Relaxed surfaces of Fe13Ir3 (P4/mmm)

Miller indices refer to the conventional cell with roughly a = 5.8 Å, c = 5.8 Å. A slab's termination, or an adsorbate's site, needn't be the most stable one. Unless it was free, the lattice is the bulk crystal's, which may come from another functional.

A (110) slab (39 Fe and 9 Ir atoms, net moment 114.1 μB), relaxed in RPBE with the first 24 atoms held:
48
Lattice="5.8894 0 0 0 8.3593 0 0 0 24.7935" pbc="T T F"
Fe 1.489 0 5.898
Fe 4.4 0 5.898
Fe 0 2.088 6.008
Fe 2.945 2.106 6.007
Fe 1.417 4.18 5.953
Fe 4.472 4.18 5.953
Fe 0 6.271 6.008
Fe 2.945 6.254 6.007
Ir 0 0 8.007
Ir 2.945 0 8.014
Fe 1.452 2.115 8.032
Fe 4.437 2.115 8.032
Fe 0 4.18 8.021
Ir 2.945 4.18 8.004
Fe 1.452 6.245 8.032
Fe 4.437 6.245 8.032
Fe 1.454 0 10.138
Fe 4.436 0 10.138
Fe 0 2.09 10.114
Fe 2.945 2.09 10.114
Fe 1.454 4.18 10.09
Fe 4.436 4.18 10.09
Fe 0 6.269 10.114
Fe 2.945 6.269 10.114
Fe 0 0 12.187
Ir 2.945 0 12.193
Fe 1.454 2.066 12.196
Fe 4.435 2.066 12.196
Ir 0 4.18 12.197
Ir 2.945 4.18 12.195
Fe 1.454 6.294 12.196
Fe 4.435 6.294 12.196
Fe 1.442 0 14.268
Fe 4.447 0 14.268
Fe 0 2.107 14.293
Fe 2.945 2.085 14.284
Fe 1.455 4.18 14.327
Fe 4.434 4.18 14.327
Fe 0 6.252 14.293
Fe 2.945 6.274 14.284
Ir 0 0 16.306
Ir 2.945 0 16.288
Fe 0 4.18 16.337
Ir 2.945 4.18 16.325
Fe 1.457 2.107 16.38
Fe 4.432 2.107 16.38
Fe 1.457 6.253 16.38
Fe 4.432 6.253 16.38

A (110) slab with OH added as an adsorbate (78 Fe, 1 H, 18 Ir and 1 O atoms, net moment 226.5 μB), relaxed in RPBE with the first 48 atoms held:
98
Lattice="5.8894 8.3593 0 -5.8894 8.3593 0 0 0 24.7935" pbc="T T F"
Fe -1.457 2.107 5.906
Fe 1.457 2.107 5.906
Fe 0 4.18 5.949
Fe -1.457 6.252 5.906
Fe 1.457 6.252 5.906
Fe -1.457 10.466 5.906
Fe 1.457 10.466 5.906
Fe 0 12.539 5.949
Fe -1.457 14.612 5.906
Fe 1.457 14.612 5.906
Ir 0 0 5.98
Ir -2.945 4.18 5.961
Ir 2.945 4.18 5.961
Ir -2.945 8.359 5.996
Ir 0 8.359 5.98
Ir 2.945 8.359 5.996
Fe 0 2.106 7.992
Fe -1.455 4.18 7.959
Fe 1.455 4.18 7.959
Fe -2.945 6.275 8.001
Fe 0 6.253 7.992
Fe 2.945 6.275 8.001
Fe -4.446 8.359 8.016
Fe -1.443 8.359 8.016
Fe 1.443 8.359 8.016
Fe 4.446 8.359 8.016
Fe -2.945 10.444 8.001
Fe 2.945 10.444 8.001
Fe 0 10.465 7.992
Fe -1.455 12.539 7.959
Fe 1.455 12.539 7.959
Fe 0 14.612 7.992
Fe 0 0 10.09
Fe -1.454 2.065 10.09
Fe 1.454 2.065 10.09
Ir -2.945 4.18 10.09
Ir 0 4.18 10.09
Ir 2.945 4.18 10.09
Fe -1.454 6.294 10.09
Fe 1.454 6.294 10.09
Ir -2.945 8.359 10.09
Fe 0 8.359 10.09
Ir 2.945 8.359 10.09
Fe -1.454 10.425 10.09
Fe 1.454 10.425 10.09
Ir 0 12.539 10.09
Fe -1.454 14.653 10.09
Fe 1.454 14.653 10.09
Fe -4.434 8.357 12.145
Fe 4.434 8.357 12.145
Fe 0 2.085 12.165
Fe -1.454 4.177 12.194
Fe 1.454 4.177 12.194
Fe -2.941 6.268 12.17
Fe 0 6.267 12.171
Fe 2.94 6.268 12.17
Fe -1.452 8.357 12.152
Fe 1.452 8.357 12.152
Fe -2.944 10.446 12.167
Fe 0 10.447 12.166
Fe 2.944 10.446 12.167
Fe -1.456 12.538 12.192
Fe 1.456 12.538 12.192
Fe 0 14.63 12.16
Fe -1.451 2.112 14.245
Fe 1.451 2.112 14.245
Fe -1.451 10.467 14.248
Fe 1.451 10.467 14.248
Fe 0 12.535 14.249
Fe -1.449 14.599 14.239
Fe 1.449 14.599 14.239
Fe 0 4.179 14.261
Fe -1.445 6.242 14.262
Fe 1.445 6.242 14.262
Ir -2.943 8.357 14.277
Ir 0 8.354 14.287
Ir 2.943 8.357 14.277
Ir -2.945 12.533 14.272
Ir 2.945 12.533 14.272
Ir 0 16.715 14.271
Fe 0 10.479 16.246
Fe 0 2.089 16.274
Fe -1.419 4.17 16.323
Fe 1.419 4.17 16.323
Fe -2.978 6.225 16.251
Fe 0 6.227 16.312
Fe 2.978 6.225 16.251
Fe -2.956 10.462 16.267
Fe 2.956 10.462 16.267
Fe -1.413 12.523 16.321
Fe 1.413 12.523 16.321
Fe 0 14.615 16.273
Fe -1.594 8.336 16.428
Fe 1.594 8.336 16.428
Fe -4.419 8.355 16.386
Fe 4.419 8.355 16.386
O 0 8.001 17.664
H 0 7.95 18.635

A (110) slab (78 Fe and 18 Ir atoms, net moment 226.6 μB), relaxed in RPBE with the first 48 atoms held:
96
Lattice="5.8894 8.3593 0 -5.8894 8.3593 0 0 0 24.7935" pbc="T T F"
Fe -1.457 2.107 5.906
Fe 1.457 2.107 5.906
Fe 0 4.18 5.949
Fe -1.457 6.252 5.906
Fe 1.457 6.252 5.906
Fe -1.457 10.466 5.906
Fe 1.457 10.466 5.906
Fe 0 12.539 5.949
Fe -1.457 14.612 5.906
Fe 1.457 14.612 5.906
Ir 0 0 5.98
Ir -2.945 4.18 5.961
Ir 2.945 4.18 5.961
Ir -2.945 8.359 5.996
Ir 0 8.359 5.98
Ir 2.945 8.359 5.996
Fe 0 2.106 7.992
Fe -1.455 4.18 7.959
Fe 1.455 4.18 7.959
Fe -2.945 6.275 8.001
Fe 0 6.253 7.992
Fe 2.945 6.275 8.001
Fe -4.446 8.359 8.016
Fe -1.443 8.359 8.016
Fe 1.443 8.359 8.016
Fe 4.446 8.359 8.016
Fe -2.945 10.444 8.001
Fe 2.945 10.444 8.001
Fe 0 10.465 7.992
Fe -1.455 12.539 7.959
Fe 1.455 12.539 7.959
Fe 0 14.612 7.992
Fe 0 0 10.09
Fe -1.454 2.065 10.09
Fe 1.454 2.065 10.09
Ir -2.945 4.18 10.09
Ir 0 4.18 10.09
Ir 2.945 4.18 10.09
Fe -1.454 6.294 10.09
Fe 1.454 6.294 10.09
Ir -2.945 8.359 10.09
Fe 0 8.359 10.09
Ir 2.945 8.359 10.09
Fe -1.454 10.425 10.09
Fe 1.454 10.425 10.09
Ir 0 12.539 10.09
Fe -1.454 14.653 10.09
Fe 1.454 14.653 10.09
Fe -4.44 8.357 12.141
Fe -1.449 8.356 12.142
Fe 1.449 8.356 12.142
Fe 4.44 8.357 12.141
Fe 0 2.087 12.164
Fe -1.454 4.177 12.195
Fe 1.454 4.177 12.195
Fe -2.944 6.267 12.168
Fe 0 6.268 12.166
Fe 2.944 6.267 12.168
Fe -2.944 10.446 12.168
Fe 0 10.446 12.166
Fe 2.944 10.446 12.168
Fe -1.455 12.536 12.195
Fe 1.455 12.536 12.195
Fe 0 14.626 12.165
Fe -1.452 2.11 14.247
Fe 1.452 2.11 14.247
Fe -1.453 6.24 14.249
Fe 1.453 6.24 14.249
Fe -1.452 10.468 14.248
Fe 1.452 10.468 14.248
Fe -1.452 14.599 14.246
Fe 1.452 14.599 14.246
Fe 0 4.175 14.259
Ir -2.945 8.354 14.262
Ir 0 8.353 14.275
Ir 2.945 8.354 14.262
Ir -2.944 12.534 14.276
Fe 0 12.533 14.26
Ir 2.944 12.534 14.276
Ir 0 16.714 14.271
Fe 0 2.082 16.266
Fe -1.417 4.173 16.325
Fe 1.417 4.173 16.325
Fe -2.947 6.245 16.269
Fe 2.947 6.245 16.269
Fe 0 6.268 16.271
Fe 0 10.434 16.272
Fe -2.945 10.459 16.269
Fe 2.945 10.459 16.269
Fe -1.416 12.53 16.325
Fe 1.416 12.53 16.325
Fe 0 14.621 16.266
Fe -4.4 8.352 16.379
Fe -1.492 8.351 16.382
Fe 1.492 8.351 16.382
Fe 4.4 8.352 16.379

A (110) slab with O2H added as an adsorbate (78 Fe, 1 H, 18 Ir and 2 O atoms, net moment 226.1 μB), relaxed in RPBE with the first 48 atoms held:
99
Lattice="5.8894 8.3593 0 -5.8894 8.3593 0 0 0 24.7935" pbc="T T F"
Fe -4.4 8.359 5.898
Fe -1.489 8.359 5.898
Fe 1.489 8.359 5.898
Fe 4.4 8.359 5.898
Fe 0 2.088 6.008
Fe -1.417 4.18 5.953
Fe 1.417 4.18 5.953
Fe -2.945 6.254 6.007
Fe 0 6.271 6.008
Fe 2.945 6.254 6.007
Fe 0 10.448 6.008
Fe -2.945 10.465 6.007
Fe 2.945 10.465 6.007
Fe -1.417 12.539 5.953
Fe 1.417 12.539 5.953
Fe 0 14.63 6.008
Ir 0 0 8.007
Fe -1.452 2.115 8.032
Fe 1.452 2.115 8.032
Ir -2.945 4.18 8.004
Fe 0 4.18 8.021
Ir 2.945 4.18 8.004
Fe -1.452 6.245 8.032
Fe 1.452 6.245 8.032
Ir -2.945 8.359 8.014
Ir 0 8.359 8.007
Ir 2.945 8.359 8.014
Fe -1.452 10.474 8.032
Fe 1.452 10.474 8.032
Fe 0 12.539 8.021
Fe -1.452 14.604 8.032
Fe 1.452 14.604 8.032
Fe 0 2.09 10.114
Fe -1.454 4.18 10.09
Fe 1.454 4.18 10.09
Fe -2.945 6.269 10.114
Fe 0 6.269 10.114
Fe 2.945 6.269 10.114
Fe -4.436 8.359 10.138
Fe -1.454 8.359 10.138
Fe 1.454 8.359 10.138
Fe 4.436 8.359 10.138
Fe -2.945 10.449 10.114
Fe 0 10.449 10.114
Fe 2.945 10.449 10.114
Fe -1.454 12.539 10.09
Fe 1.454 12.539 10.09
Fe 0 14.629 10.114
Fe -1.455 2.064 12.197
Ir 0.001 4.179 12.186
Fe -1.461 6.29 12.191
Fe 1.454 6.295 12.183
Ir -2.942 8.359 12.187
Fe 0 8.36 12.182
Ir 2.949 8.36 12.198
Fe 5.889 8.358 12.196
Fe -4.432 10.424 12.188
Fe -1.451 10.428 12.187
Fe 1.451 10.427 12.195
Ir -2.937 12.543 12.195
Ir 0.004 12.546 12.208
Ir 2.937 12.538 12.202
Fe -1.448 14.657 12.21
Fe 1.452 14.655 12.209
Fe -1.44 8.36 14.25
Fe 1.426 8.379 14.249
Fe 0.015 2.083 14.284
Fe -1.438 4.167 14.301
Fe 1.45 4.175 14.303
Fe -2.947 6.271 14.298
Fe -0.001 6.251 14.268
Fe 2.928 6.287 14.279
Fe -4.431 8.355 14.259
Fe 4.446 8.364 14.294
Fe 2.938 10.434 14.282
Fe -2.935 10.451 14.267
Fe -0.01 10.487 14.293
Fe -1.446 12.551 14.338
Fe 0.014 14.618 14.35
Fe 1.443 12.552 14.361
Ir -2.847 4.15 16.289
Fe 0.012 4.156 16.32
Ir 2.902 4.16 16.305
Ir -2.929 8.353 16.262
Ir -0.005 8.383 16.282
Ir 2.831 8.396 16.342
Fe -1.426 2.099 16.354
Fe 1.398 6.225 16.353
Fe 4.306 6.215 16.354
Fe -1.42 6.263 16.364
Ir -5.808 8.375 16.357
Fe -4.41 10.444 16.356
Fe -1.475 10.476 16.379
Fe 1.449 10.497 16.357
Fe -0.069 12.568 16.466
Fe -4.309 6.225 16.568
O 4.404 7.676 17.524
O 0.596 13.618 18.015
H 0.006 14.184 18.544

A (110) slab with N added as an adsorbate (78 Fe, 18 Ir and 1 N atoms, net moment 224.5 μB), relaxed in RPBE with the first 48 atoms held:
97
Lattice="5.8894 8.3593 0 -5.8894 8.3593 0 0 0 24.7935" pbc="T T F"
Fe -1.457 2.107 5.906
Fe 1.457 2.107 5.906
Fe 0 4.18 5.949
Fe -1.457 6.252 5.906
Fe 1.457 6.252 5.906
Fe -1.457 10.466 5.906
Fe 1.457 10.466 5.906
Fe 0 12.539 5.949
Fe -1.457 14.612 5.906
Fe 1.457 14.612 5.906
Ir 0 0 5.98
Ir -2.945 4.18 5.961
Ir 2.945 4.18 5.961
Ir -2.945 8.359 5.996
Ir 0 8.359 5.98
Ir 2.945 8.359 5.996
Fe 0 2.106 7.992
Fe -1.455 4.18 7.959
Fe 1.455 4.18 7.959
Fe -2.945 6.275 8.001
Fe 0 6.253 7.992
Fe 2.945 6.275 8.001
Fe -4.446 8.359 8.016
Fe -1.443 8.359 8.016
Fe 1.443 8.359 8.016
Fe 4.446 8.359 8.016
Fe -2.945 10.444 8.001
Fe 2.945 10.444 8.001
Fe 0 10.465 7.992
Fe -1.455 12.539 7.959
Fe 1.455 12.539 7.959
Fe 0 14.612 7.992
Fe 0 0 10.09
Fe -1.454 2.065 10.09
Fe 1.454 2.065 10.09
Ir -2.945 4.18 10.09
Ir 0 4.18 10.09
Ir 2.945 4.18 10.09
Fe -1.454 6.294 10.09
Fe 1.454 6.294 10.09
Ir -2.945 8.359 10.09
Fe 0 8.359 10.09
Ir 2.945 8.359 10.09
Fe -1.454 10.425 10.09
Fe 1.454 10.425 10.09
Ir 0 12.539 10.09
Fe -1.454 14.653 10.09
Fe 1.454 14.653 10.09
Fe -4.44 8.36 12.149
Fe -1.449 8.362 12.144
Fe 1.45 8.367 12.14
Fe 4.441 8.363 12.145
Fe -0.001 2.085 12.174
Fe -1.454 4.176 12.198
Fe 1.454 4.172 12.193
Fe -2.941 6.27 12.161
Fe 0.006 6.271 12.154
Fe 2.939 6.27 12.156
Fe -2.943 10.444 12.175
Fe -0.001 10.452 12.173
Fe 2.947 10.453 12.176
Fe -1.455 12.535 12.198
Fe 1.456 12.536 12.201
Fe -0.004 14.627 12.159
Fe -1.417 6.244 14.217
Fe 1.455 6.246 14.236
Fe -1.486 14.604 14.215
Fe 1.45 14.604 14.196
Fe -1.45 2.116 14.267
Fe 1.454 2.091 14.257
Ir -2.936 4.194 14.289
Fe 0.009 4.168 14.261
Ir 2.935 4.167 14.275
Ir -2.94 8.344 14.278
Ir 0.009 8.372 14.272
Ir 2.936 8.373 14.264
Fe -1.451 10.474 14.265
Fe 1.453 10.499 14.261
Fe -0.001 12.554 14.275
Ir -0.005 16.704 14.288
Fe -2.833 6.252 16.225
Fe -0.113 14.645 16.236
Fe 0.034 2.048 16.283
Fe -1.397 4.172 16.33
Fe 1.42 4.167 16.333
Fe 0.01 6.273 16.253
Fe 2.939 6.254 16.254
Fe -2.975 10.426 16.281
Fe 0.034 10.494 16.282
Fe 2.913 10.505 16.281
Fe -1.439 12.537 16.322
Fe -4.395 8.228 16.442
Fe -1.463 8.369 16.382
Fe 1.487 8.374 16.387
Fe 4.379 8.371 16.386
Fe 1.427 12.663 16.394
N 1.474 14.589 17.083

A (110) slab with N added as an adsorbate (78 Fe, 18 Ir and 1 N atoms, net moment 225 μB), relaxed in RPBE with the first 48 atoms held:
97
Lattice="5.8894 8.3593 0 -5.8894 8.3593 0 0 0 24.7935" pbc="T T F"
Fe -1.457 2.107 5.906
Fe 1.457 2.107 5.906
Fe 0 4.18 5.949
Fe -1.457 6.252 5.906
Fe 1.457 6.252 5.906
Fe -1.457 10.466 5.906
Fe 1.457 10.466 5.906
Fe 0 12.539 5.949
Fe -1.457 14.612 5.906
Fe 1.457 14.612 5.906
Ir 0 0 5.98
Ir -2.945 4.18 5.961
Ir 2.945 4.18 5.961
Ir -2.945 8.359 5.996
Ir 0 8.359 5.98
Ir 2.945 8.359 5.996
Fe 0 2.106 7.992
Fe -1.455 4.18 7.959
Fe 1.455 4.18 7.959
Fe -2.945 6.275 8.001
Fe 0 6.253 7.992
Fe 2.945 6.275 8.001
Fe -4.446 8.359 8.016
Fe -1.443 8.359 8.016
Fe 1.443 8.359 8.016
Fe 4.446 8.359 8.016
Fe -2.945 10.444 8.001
Fe 2.945 10.444 8.001
Fe 0 10.465 7.992
Fe -1.455 12.539 7.959
Fe 1.455 12.539 7.959
Fe 0 14.612 7.992
Fe 0 0 10.09
Fe -1.454 2.065 10.09
Fe 1.454 2.065 10.09
Ir -2.945 4.18 10.09
Ir 0 4.18 10.09
Ir 2.945 4.18 10.09
Fe -1.454 6.294 10.09
Fe 1.454 6.294 10.09
Ir -2.945 8.359 10.09
Fe 0 8.359 10.09
Ir 2.945 8.359 10.09
Fe -1.454 10.425 10.09
Fe 1.454 10.425 10.09
Ir 0 12.539 10.09
Fe -1.454 14.653 10.09
Fe 1.454 14.653 10.09
Fe -4.438 8.366 12.148
Fe -1.452 8.353 12.148
Fe 1.452 8.353 12.148
Fe 4.438 8.366 12.148
Fe 0 2.092 12.177
Fe -1.452 4.18 12.207
Fe 1.452 4.18 12.207
Fe -2.946 6.27 12.169
Fe 0 6.268 12.177
Fe 2.946 6.27 12.169
Fe -2.943 10.449 12.169
Fe 0 10.438 12.159
Fe 2.943 10.449 12.169
Fe -1.443 12.539 12.179
Fe 1.443 12.539 12.179
Fe 0 14.64 12.159
Fe -1.437 10.458 14.239
Fe 1.437 10.458 14.239
Fe -1.437 14.62 14.239
Fe 1.437 14.62 14.239
Ir 0 0.033 14.283
Fe -1.463 2.131 14.268
Fe 1.463 2.131 14.268
Fe 0 4.18 14.261
Fe -1.463 6.229 14.268
Fe 1.463 6.229 14.268
Ir 0 8.326 14.283
Ir -2.945 8.359 14.28
Ir 2.945 8.359 14.28
Ir -2.9 12.539 14.252
Fe 0 12.539 14.252
Ir 2.9 12.539 14.252
Fe 0 2.225 16.307
Fe -1.701 4.18 16.348
Fe 1.701 4.18 16.348
Fe 0 6.134 16.307
Fe -3.004 6.278 16.279
Fe 3.004 6.278 16.279
Fe -2.885 10.441 16.279
Fe 0 10.419 16.273
Fe 2.885 10.441 16.279
Fe -1.395 12.539 16.334
Fe 1.395 12.539 16.334
Fe 0 14.659 16.273
Fe -1.458 8.306 16.396
Fe 1.458 8.306 16.396
Fe -4.431 8.413 16.396
Fe 4.431 8.413 16.396
N 0 4.18 16.913

A (110) slab with N added as an adsorbate (78 Fe, 18 Ir and 1 N atoms, net moment 224.9 μB), relaxed in RPBE with the first 48 atoms held:
97
Lattice="5.8894 8.3593 0 -5.8894 8.3593 0 0 0 24.7935" pbc="T T F"
Fe -1.457 2.107 5.906
Fe 1.457 2.107 5.906
Fe 0 4.18 5.949
Fe -1.457 6.252 5.906
Fe 1.457 6.252 5.906
Fe -1.457 10.466 5.906
Fe 1.457 10.466 5.906
Fe 0 12.539 5.949
Fe -1.457 14.612 5.906
Fe 1.457 14.612 5.906
Ir 0 0 5.98
Ir -2.945 4.18 5.961
Ir 2.945 4.18 5.961
Ir -2.945 8.359 5.996
Ir 0 8.359 5.98
Ir 2.945 8.359 5.996
Fe 0 2.106 7.992
Fe -1.455 4.18 7.959
Fe 1.455 4.18 7.959
Fe -2.945 6.275 8.001
Fe 0 6.253 7.992
Fe 2.945 6.275 8.001
Fe -4.446 8.359 8.016
Fe -1.443 8.359 8.016
Fe 1.443 8.359 8.016
Fe 4.446 8.359 8.016
Fe -2.945 10.444 8.001
Fe 2.945 10.444 8.001
Fe 0 10.465 7.992
Fe -1.455 12.539 7.959
Fe 1.455 12.539 7.959
Fe 0 14.612 7.992
Fe 0 0 10.09
Fe -1.454 2.065 10.09
Fe 1.454 2.065 10.09
Ir -2.945 4.18 10.09
Ir 0 4.18 10.09
Ir 2.945 4.18 10.09
Fe -1.454 6.294 10.09
Fe 1.454 6.294 10.09
Ir -2.945 8.359 10.09
Fe 0 8.359 10.09
Ir 2.945 8.359 10.09
Fe -1.454 10.425 10.09
Fe 1.454 10.425 10.09
Ir 0 12.539 10.09
Fe -1.454 14.653 10.09
Fe 1.454 14.653 10.09
Fe -4.446 8.357 12.131
Fe -1.454 8.357 12.14
Fe 1.454 8.357 12.14
Fe 4.446 8.357 12.131
Fe 0 2.093 12.163
Fe -1.456 4.181 12.201
Fe 1.456 4.181 12.201
Fe -2.943 6.266 12.172
Fe 0 6.263 12.172
Fe 2.943 6.266 12.172
Fe -2.943 10.447 12.173
Fe 2.943 10.447 12.173
Fe 0 10.45 12.173
Fe -1.456 12.533 12.2
Fe 1.456 12.533 12.2
Fe 0 14.621 12.163
Fe -1.443 2.121 14.245
Fe 1.443 2.121 14.245
Ir -2.971 8.354 14.246
Ir 0 8.354 14.222
Ir 2.971 8.354 14.246
Fe -1.443 14.588 14.245
Fe 1.443 14.588 14.245
Fe 0 4.2 14.272
Fe -1.454 6.249 14.27
Fe 1.454 6.249 14.27
Fe -1.453 10.46 14.27
Fe 1.453 10.46 14.27
Ir -2.944 12.534 14.287
Fe 0 12.51 14.271
Ir 2.944 12.534 14.287
Ir 0 16.714 14.269
Fe 0 2.103 16.27
Fe -1.393 4.216 16.335
Fe 1.393 4.216 16.335
Fe -2.981 6.233 16.275
Fe 2.981 6.233 16.275
Fe 0 6.398 16.34
Fe 0 10.308 16.342
Fe -2.978 10.473 16.275
Fe 2.978 10.473 16.275
Fe -1.393 12.491 16.336
Fe 1.393 12.491 16.336
Fe 0 14.603 16.271
Fe -4.421 8.354 16.38
Fe -1.653 8.353 16.375
Fe 1.653 8.353 16.375
Fe 4.421 8.354 16.38
N 0 8.353 17.091

A (110) slab with O added as an adsorbate (78 Fe, 18 Ir and 1 O atoms, net moment 226.6 μB), relaxed in RPBE with the first 48 atoms held:
97
Lattice="5.8894 8.3593 0 -5.8894 8.3593 0 0 0 24.7935" pbc="T T F"
Fe -1.457 2.107 5.906
Fe 1.457 2.107 5.906
Fe 0 4.18 5.949
Fe -1.457 6.252 5.906
Fe 1.457 6.252 5.906
Fe -1.457 10.466 5.906
Fe 1.457 10.466 5.906
Fe 0 12.539 5.949
Fe -1.457 14.612 5.906
Fe 1.457 14.612 5.906
Ir 0 0 5.98
Ir -2.945 4.18 5.961
Ir 2.945 4.18 5.961
Ir -2.945 8.359 5.996
Ir 0 8.359 5.98
Ir 2.945 8.359 5.996
Fe 0 2.106 7.992
Fe -1.455 4.18 7.959
Fe 1.455 4.18 7.959
Fe -2.945 6.275 8.001
Fe 0 6.253 7.992
Fe 2.945 6.275 8.001
Fe -4.446 8.359 8.016
Fe -1.443 8.359 8.016
Fe 1.443 8.359 8.016
Fe 4.446 8.359 8.016
Fe -2.945 10.444 8.001
Fe 2.945 10.444 8.001
Fe 0 10.465 7.992
Fe -1.455 12.539 7.959
Fe 1.455 12.539 7.959
Fe 0 14.612 7.992
Fe 0 0 10.09
Fe -1.454 2.065 10.09
Fe 1.454 2.065 10.09
Ir -2.945 4.18 10.09
Ir 0 4.18 10.09
Ir 2.945 4.18 10.09
Fe -1.454 6.294 10.09
Fe 1.454 6.294 10.09
Ir -2.945 8.359 10.09
Fe 0 8.359 10.09
Ir 2.945 8.359 10.09
Fe -1.454 10.425 10.09
Fe 1.454 10.425 10.09
Ir 0 12.539 10.09
Fe -1.454 14.653 10.09
Fe 1.454 14.653 10.09
Fe -4.434 8.359 12.138
Fe -1.449 8.359 12.14
Fe 1.449 8.359 12.14
Fe 4.434 8.359 12.138
Fe 0 2.091 12.17
Fe -1.456 4.18 12.197
Fe 1.456 4.18 12.197
Fe -2.948 6.269 12.172
Fe 0 6.269 12.164
Fe 2.948 6.269 12.172
Fe -2.948 10.45 12.172
Fe 0 10.449 12.164
Fe 2.948 10.45 12.172
Fe -1.456 12.539 12.197
Fe 1.456 12.539 12.197
Fe 0 14.627 12.17
Ir 0 0 14.237
Fe -1.448 6.239 14.244
Fe 1.448 6.239 14.244
Fe -1.448 10.479 14.244
Fe 1.448 10.479 14.244
Fe -1.448 2.112 14.264
Fe 1.448 2.112 14.264
Ir -2.945 4.18 14.281
Fe 0 4.167 14.263
Ir 2.945 4.18 14.281
Ir -2.938 8.359 14.265
Ir 0 8.359 14.271
Ir 2.938 8.359 14.265
Fe 0 12.552 14.263
Fe -1.448 14.607 14.264
Fe 1.448 14.607 14.264
Fe 0 2.045 16.338
Fe -1.402 4.16 16.327
Fe 1.402 4.16 16.327
Fe -2.922 6.245 16.266
Fe 2.922 6.245 16.266
Fe 0 6.26 16.268
Fe -2.922 10.474 16.266
Fe 0 10.458 16.268
Fe 2.922 10.474 16.266
Fe -1.402 12.558 16.327
Fe 1.402 12.558 16.327
Fe 0 14.673 16.338
Fe -4.328 8.359 16.388
Fe -1.475 8.359 16.381
Fe 1.475 8.359 16.381
Fe 4.328 8.359 16.388
O 0 0 17.433

A (110) slab with O added as an adsorbate (78 Fe, 18 Ir and 1 O atoms, net moment 226.6 μB), relaxed in RPBE with the first 48 atoms held:
97
Lattice="5.8894 8.3593 0 -5.8894 8.3593 0 0 0 24.7935" pbc="T T F"
Fe -1.457 2.107 5.906
Fe 1.457 2.107 5.906
Fe 0 4.18 5.949
Fe -1.457 6.252 5.906
Fe 1.457 6.252 5.906
Fe -1.457 10.466 5.906
Fe 1.457 10.466 5.906
Fe 0 12.539 5.949
Fe -1.457 14.612 5.906
Fe 1.457 14.612 5.906
Ir 0 0 5.98
Ir -2.945 4.18 5.961
Ir 2.945 4.18 5.961
Ir -2.945 8.359 5.996
Ir 0 8.359 5.98
Ir 2.945 8.359 5.996
Fe 0 2.106 7.992
Fe -1.455 4.18 7.959
Fe 1.455 4.18 7.959
Fe -2.945 6.275 8.001
Fe 0 6.253 7.992
Fe 2.945 6.275 8.001
Fe -4.446 8.359 8.016
Fe -1.443 8.359 8.016
Fe 1.443 8.359 8.016
Fe 4.446 8.359 8.016
Fe -2.945 10.444 8.001
Fe 2.945 10.444 8.001
Fe 0 10.465 7.992
Fe -1.455 12.539 7.959
Fe 1.455 12.539 7.959
Fe 0 14.612 7.992
Fe 0 0 10.09
Fe -1.454 2.065 10.09
Fe 1.454 2.065 10.09
Ir -2.945 4.18 10.09
Ir 0 4.18 10.09
Ir 2.945 4.18 10.09
Fe -1.454 6.294 10.09
Fe 1.454 6.294 10.09
Ir -2.945 8.359 10.09
Fe 0 8.359 10.09
Ir 2.945 8.359 10.09
Fe -1.454 10.425 10.09
Fe 1.454 10.425 10.09
Ir 0 12.539 10.09
Fe -1.454 14.653 10.09
Fe 1.454 14.653 10.09
Fe -4.435 8.357 12.141
Fe -1.454 8.356 12.149
Fe 1.454 8.356 12.149
Fe 4.435 8.357 12.141
Fe 0 2.089 12.163
Fe -1.456 4.18 12.194
Fe 1.456 4.18 12.194
Fe -2.95 6.267 12.172
Fe 0 6.271 12.163
Fe 2.95 6.267 12.172
Fe -2.945 10.447 12.168
Fe 0 10.445 12.171
Fe 2.945 10.447 12.168
Fe -1.453 12.535 12.197
Fe 1.453 12.535 12.197
Fe 0 14.623 12.167
Fe -1.45 2.111 14.245
Fe 1.45 2.111 14.245
Fe -1.453 6.242 14.243
Fe 1.453 6.242 14.243
Fe -1.456 10.468 14.25
Fe 1.456 10.468 14.25
Ir 0 16.712 14.247
Fe 0 4.179 14.251
Ir -2.957 8.359 14.281
Ir 0 8.355 14.275
Ir 2.957 8.359 14.281
Ir -2.944 12.532 14.275
Fe 0 12.539 14.27
Ir 2.944 12.532 14.275
Fe -1.443 14.597 14.258
Fe 1.443 14.597 14.258
Fe 0 2.112 16.252
Fe -1.415 4.168 16.322
Fe 1.415 4.168 16.322
Fe -2.927 6.232 16.25
Fe 2.927 6.232 16.25
Fe 0 6.261 16.269
Fe 0 10.439 16.269
Fe -2.952 10.451 16.278
Fe 2.952 10.451 16.278
Fe -1.424 12.511 16.33
Fe 1.424 12.511 16.33
Fe -4.385 8.323 16.419
Fe 4.385 8.323 16.419
Fe -1.485 8.357 16.381
Fe 1.485 8.357 16.381
Fe 0 14.579 16.369
O 0 16.22 17.485
